Relaxed structures from a DFT study of cyclo[CCH(O)CH2CH2CCHCH2CH2] adsorbed on Ru(0001)

They can include metastable forms and reference structures, such as a clean host or a free molecule. Learned potentials proposed many of the starting structures, and made any amorphous part.

A slab (C8H10ORu64), relaxed in rev-vdW-DF2 with the first 32 atoms held:
83
Lattice="10.8425 0 0 -5.4212 9.3898 0 0 0 25" pbc="T T F"
Ru 0 1.565 6
Ru 2.711 1.565 6
Ru 5.421 1.565 6
Ru 8.132 1.565 6
Ru -1.355 3.912 6
Ru 1.355 3.912 6
Ru 4.066 3.912 6
Ru 6.777 3.912 6
Ru -2.711 6.26 6
Ru 0 6.26 6
Ru 2.711 6.26 6
Ru 5.421 6.26 6
Ru -4.066 8.607 6
Ru -1.355 8.607 6
Ru 1.355 8.607 6
Ru 4.066 8.607 6
Ru 1.355 0.783 8.138
Ru 4.066 0.783 8.138
Ru 6.777 0.783 8.138
Ru 9.487 0.783 8.138
Ru 0 3.13 8.138
Ru 2.711 3.13 8.138
Ru 5.421 3.13 8.138
Ru 8.132 3.13 8.138
Ru -1.355 5.477 8.138
Ru 1.355 5.477 8.138
Ru 4.066 5.477 8.138
Ru 6.777 5.477 8.138
Ru -2.711 7.825 8.138
Ru 0 7.825 8.138
Ru 2.711 7.825 8.138
Ru 5.421 7.825 8.138
Ru 5.425 1.562 10.246
Ru 6.78 3.908 10.241
Ru -2.706 6.244 10.244
Ru -1.357 8.622 10.231
Ru -0.005 1.564 10.263
Ru 2.721 1.555 10.271
Ru 8.142 1.551 10.281
Ru -1.348 3.91 10.264
Ru 1.356 3.913 10.265
Ru 4.076 3.907 10.279
Ru 5.432 6.247 10.275
Ru -0.003 6.254 10.283
Ru 2.715 6.26 10.264
Ru -4.055 8.614 10.273
Ru 1.377 8.614 10.27
Ru 4.06 8.609 10.28
Ru 6.792 0.804 12.328
Ru 9.446 0.802 12.333
Ru 2.736 3.148 12.329
Ru 5.426 3.132 12.327
Ru 8.126 3.114 12.318
Ru -0.018 3.166 12.32
Ru 1.377 5.459 12.336
Ru 4.044 5.463 12.333
Ru 0.03 7.827 12.325
Ru 2.709 7.825 12.329
Ru 5.397 7.813 12.331
Ru 4.046 0.746 12.405
Ru 1.359 0.801 12.357
Ru -1.337 5.461 12.407
Ru 6.772 5.507 12.393
Ru -2.734 7.837 12.425
C -3.331 6.588 14.008
C -1.933 8.917 14.047
H 0.188 8.118 14.188
O 1.419 0.835 14.312
C -2.064 5.939 14.418
H 5.628 7.626 14.454
C -0.814 8.174 14.767
H -2.209 4.938 14.868
C 2.42 0.088 14.979
C 6.547 7.235 14.986
C -1.099 6.749 15.284
H -0.144 6.206 15.375
H -0.437 8.809 15.596
H 2.92 0.779 15.697
H 6.128 6.464 15.662
C -3.718 8.392 15.816
H -1.508 6.808 16.311
H -4.536 8.891 16.361
H -3.025 8.001 16.575

A slab (C8H10ORu64), relaxed in rev-vdW-DF2 with the first 32 atoms held:
83
Lattice="10.8425 0 0 -5.4212 9.3898 0 0 0 25" pbc="T T F"
Ru 0 1.565 6
Ru 2.711 1.565 6
Ru 5.421 1.565 6
Ru 8.132 1.565 6
Ru -1.355 3.912 6
Ru 1.355 3.912 6
Ru 4.066 3.912 6
Ru 6.777 3.912 6
Ru -2.711 6.26 6
Ru 0 6.26 6
Ru 2.711 6.26 6
Ru 5.421 6.26 6
Ru -4.066 8.607 6
Ru -1.355 8.607 6
Ru 1.355 8.607 6
Ru 4.066 8.607 6
Ru 1.355 0.783 8.138
Ru 4.066 0.783 8.138
Ru 6.777 0.783 8.138
Ru 9.487 0.783 8.138
Ru 0 3.13 8.138
Ru 2.711 3.13 8.138
Ru 5.421 3.13 8.138
Ru 8.132 3.13 8.138
Ru -1.355 5.477 8.138
Ru 1.355 5.477 8.138
Ru 4.066 5.477 8.138
Ru 6.777 5.477 8.138
Ru -2.711 7.825 8.138
Ru 0 7.825 8.138
Ru 2.711 7.825 8.138
Ru 5.421 7.825 8.138
Ru 8.138 1.55 10.244
Ru -2.707 6.26 10.241
Ru 0.002 1.566 10.267
Ru 2.719 1.557 10.269
Ru 5.425 1.562 10.292
Ru -1.373 3.893 10.263
Ru 1.355 3.911 10.266
Ru 4.074 3.914 10.273
Ru 6.79 3.912 10.252
Ru 5.452 6.248 10.271
Ru 0.017 6.265 10.253
Ru 2.718 6.264 10.276
Ru -4.07 8.605 10.255
Ru -1.353 8.621 10.259
Ru 1.346 8.611 10.287
Ru 4.054 8.602 10.283
Ru 1.348 0.81 12.33
Ru 4.045 0.791 12.339
Ru 6.776 0.781 12.34
Ru 9.484 0.801 12.325
Ru 0.01 3.117 12.318
Ru 2.683 3.125 12.328
Ru -1.283 5.511 12.296
Ru 1.415 5.464 12.314
Ru 4.036 5.494 12.315
Ru 2.689 7.836 12.334
Ru 5.373 7.846 12.333
Ru 8.104 3.116 12.402
Ru 5.39 3.154 12.363
Ru -2.816 7.848 12.35
Ru -0.053 7.789 12.386
Ru 6.864 5.466 12.572
O -0.882 6.556 14.047
C 7.593 4.078 14.141
C -3.346 6.85 14.095
H 5.462 3.526 14.305
C 6.198 4.414 14.32
H 5.426 7.459 14.514
H -1.237 3.886 14.857
C -2.043 6.732 14.883
C 6.267 6.894 14.999
C -2.216 4.212 15.242
H 4.616 5.494 15.319
C 5.719 5.464 15.333
H -1.913 7.688 15.432
C -2.047 5.592 15.905
H 6.472 7.462 15.929
H 8.343 3.476 16.019
H 6.009 5.163 16.356
H -1.09 5.612 16.452
H -2.839 5.784 16.644

A slab (C8H10ORu64), relaxed in rev-vdW-DF2 with the first 32 atoms held:
83
Lattice="10.8425 0 0 -5.4212 9.3898 0 0 0 25" pbc="T T F"
Ru 0 1.565 6
Ru 2.711 1.565 6
Ru 5.421 1.565 6
Ru 8.132 1.565 6
Ru -1.355 3.912 6
Ru 1.355 3.912 6
Ru 4.066 3.912 6
Ru 6.777 3.912 6
Ru -2.711 6.26 6
Ru 0 6.26 6
Ru 2.711 6.26 6
Ru 5.421 6.26 6
Ru -4.066 8.607 6
Ru -1.355 8.607 6
Ru 1.355 8.607 6
Ru 4.066 8.607 6
Ru 1.355 0.783 8.138
Ru 4.066 0.783 8.138
Ru 6.777 0.783 8.138
Ru 9.487 0.783 8.138
Ru 0 3.13 8.138
Ru 2.711 3.13 8.138
Ru 5.421 3.13 8.138
Ru 8.132 3.13 8.138
Ru -1.355 5.477 8.138
Ru 1.355 5.477 8.138
Ru 4.066 5.477 8.138
Ru 6.777 5.477 8.138
Ru -2.711 7.825 8.138
Ru 0 7.825 8.138
Ru 2.711 7.825 8.138
Ru 5.421 7.825 8.138
Ru -1.34 8.606 10.248
Ru 0.012 1.553 10.27
Ru 2.718 1.556 10.28
Ru 5.425 1.569 10.277
Ru 8.143 1.557 10.262
Ru -1.349 3.909 10.26
Ru 1.361 3.905 10.265
Ru 4.073 3.893 10.274
Ru 6.784 3.89 10.267
Ru -2.7 6.267 10.263
Ru 0.007 6.264 10.27
Ru 2.714 6.271 10.267
Ru 5.428 6.255 10.261
Ru -4.057 8.584 10.255
Ru 1.364 8.595 10.252
Ru 4.075 8.593 10.27
Ru 1.37 0.805 12.346
Ru 4.083 0.787 12.324
Ru 6.766 0.788 12.321
Ru 9.482 0.814 12.336
Ru 2.705 3.112 12.321
Ru 5.419 3.094 12.331
Ru 8.126 3.137 12.31
Ru 0.014 3.168 12.318
Ru 4.019 5.42 12.326
Ru 6.807 5.446 12.347
Ru -1.326 5.483 12.323
Ru 1.335 5.475 12.321
Ru -0.006 7.812 12.328
Ru -2.707 7.849 12.399
Ru 2.737 7.816 12.402
Ru 5.406 7.721 12.564
H 7.23 5.818 14.137
C 3.941 7.817 14.11
C -3.949 7.966 14.07
O 9.3 0.872 14.275
H 3.577 5.647 14.333
C 6.393 6.63 14.263
H 1.365 0.726 14.442
C 3.992 6.524 14.921
C -4.162 9.133 15
C 4.051 9.055 14.989
C 5.422 6.149 15.336
H 5.506 5.055 15.425
H 3.228 8.998 15.74
H -3.307 9.19 15.703
H 3.293 6.566 15.781
C 5.366 9.19 15.801
H -0.107 0.78 16.304
H 5.694 6.564 16.319
H 5.38 8.436 16.6

A slab (C8H10ORu64), relaxed in rev-vdW-DF2 with the first 32 atoms held:
83
Lattice="10.8425 0 0 -5.4212 9.3898 0 0 0 25" pbc="T T F"
Ru 0 1.565 6
Ru 2.711 1.565 6
Ru 5.421 1.565 6
Ru 8.132 1.565 6
Ru -1.355 3.912 6
Ru 1.355 3.912 6
Ru 4.066 3.912 6
Ru 6.777 3.912 6
Ru -2.711 6.26 6
Ru 0 6.26 6
Ru 2.711 6.26 6
Ru 5.421 6.26 6
Ru -4.066 8.607 6
Ru -1.355 8.607 6
Ru 1.355 8.607 6
Ru 4.066 8.607 6
Ru 1.355 0.783 8.138
Ru 4.066 0.783 8.138
Ru 6.777 0.783 8.138
Ru 9.487 0.783 8.138
Ru 0 3.13 8.138
Ru 2.711 3.13 8.138
Ru 5.421 3.13 8.138
Ru 8.132 3.13 8.138
Ru -1.355 5.477 8.138
Ru 1.355 5.477 8.138
Ru 4.066 5.477 8.138
Ru 6.777 5.477 8.138
Ru -2.711 7.825 8.138
Ru 0 7.825 8.138
Ru 2.711 7.825 8.138
Ru 5.421 7.825 8.138
Ru 2.718 1.549 10.248
Ru 6.776 3.908 10.245
Ru -2.705 6.243 10.249
Ru -1.344 8.629 10.233
Ru 5.414 1.55 10.28
Ru -0.01 1.561 10.258
Ru 8.139 1.552 10.281
Ru -1.349 3.908 10.263
Ru 1.361 3.913 10.273
Ru 4.076 3.902 10.274
Ru -0.001 6.25 10.273
Ru 5.435 6.245 10.271
Ru 2.718 6.262 10.261
Ru -4.047 8.609 10.28
Ru 1.382 8.611 10.268
Ru 4.066 8.609 10.282
Ru 1.342 0.793 12.344
Ru 6.787 0.806 12.331
Ru 9.49 0.799 12.329
Ru 2.728 3.145 12.324
Ru 5.439 3.144 12.334
Ru 8.129 3.104 12.32
Ru -0.009 3.155 12.32
Ru 1.374 5.466 12.321
Ru 4.046 5.47 12.327
Ru 0.034 7.817 12.333
Ru 2.729 7.826 12.324
Ru 5.403 7.826 12.33
Ru -1.354 5.428 12.404
Ru 6.765 5.527 12.398
Ru -2.706 7.786 12.403
Ru 4.053 0.816 12.504
O 2.463 1.135 14.047
C -3.319 6.616 14.012
C -1.578 8.639 13.955
H 0.414 7.489 14.14
C -2.132 5.824 14.426
H 5.716 7.778 14.436
C -0.546 7.824 14.708
C 2.956 0.057 14.883
H -2.395 4.848 14.874
C -4.195 7.419 14.962
C -1.1 6.521 15.312
H -0.265 5.831 15.522
H -0.073 8.462 15.478
H 3.585 0.563 15.646
C -3.542 8.651 15.648
H 6.24 6.754 15.751
H -4.333 9.364 15.939
H -1.565 6.758 16.29
H -3.073 8.316 16.587

A slab (C8H10ORu64), relaxed in rev-vdW-DF2 with the first 32 atoms held:
83
Lattice="10.8425 0 0 -5.4212 9.3898 0 0 0 25" pbc="T T F"
Ru 0 1.565 6
Ru 2.711 1.565 6
Ru 5.421 1.565 6
Ru 8.132 1.565 6
Ru -1.355 3.912 6
Ru 1.355 3.912 6
Ru 4.066 3.912 6
Ru 6.777 3.912 6
Ru -2.711 6.26 6
Ru 0 6.26 6
Ru 2.711 6.26 6
Ru 5.421 6.26 6
Ru -4.066 8.607 6
Ru -1.355 8.607 6
Ru 1.355 8.607 6
Ru 4.066 8.607 6
Ru 1.355 0.783 8.138
Ru 4.066 0.783 8.138
Ru 6.777 0.783 8.138
Ru 9.487 0.783 8.138
Ru 0 3.13 8.138
Ru 2.711 3.13 8.138
Ru 5.421 3.13 8.138
Ru 8.132 3.13 8.138
Ru -1.355 5.477 8.138
Ru 1.355 5.477 8.138
Ru 4.066 5.477 8.138
Ru 6.777 5.477 8.138
Ru -2.711 7.825 8.138
Ru 0 7.825 8.138
Ru 2.711 7.825 8.138
Ru 5.421 7.825 8.138
Ru 1.363 3.909 10.244
Ru -2.714 6.258 10.241
Ru 0.01 1.544 10.252
Ru 2.73 1.555 10.259
Ru 5.423 1.563 10.268
Ru 8.143 1.564 10.267
Ru -1.352 3.936 10.262
Ru 4.08 3.918 10.256
Ru 6.791 3.91 10.266
Ru 0.005 6.246 10.254
Ru 2.697 6.24 10.271
Ru 5.437 6.272 10.279
Ru -4.046 8.617 10.288
Ru -1.346 8.602 10.292
Ru 1.364 8.597 10.273
Ru 4.077 8.597 10.274
Ru 9.447 0.734 12.311
Ru 4.087 0.799 12.336
Ru 6.787 0.807 12.327
Ru -0.007 3.043 12.296
Ru 5.449 3.126 12.329
Ru 8.124 3.125 12.319
Ru 4.117 5.511 12.329
Ru 6.801 5.473 12.325
Ru -2.704 7.825 12.336
Ru 2.748 7.84 12.316
Ru 5.449 7.834 12.333
Ru 1.359 0.845 12.392
Ru 2.797 3.208 12.351
Ru -1.349 5.507 12.404
Ru 0.044 7.839 12.363
Ru 1.308 5.407 12.57
O 0.689 2.173 14.049
C 2.182 4.157 14.094
C -0.26 5.47 14.14
C 0.73 6.507 14.321
H 0.332 7.588 14.31
H 3.752 5.635 14.521
C 1.424 3.091 14.883
H -1.44 3.827 14.853
C 2.838 5.197 15.001
C -0.666 4.508 15.24
C 1.879 6.391 15.334
H 2.461 7.329 15.321
H 2.185 2.5 15.434
C 0.44 3.669 15.905
H 3.22 4.732 15.933
H -1.163 5.123 16.015
H 1.471 6.291 16.356
H -0.025 2.833 16.452
H 1.004 4.257 16.643
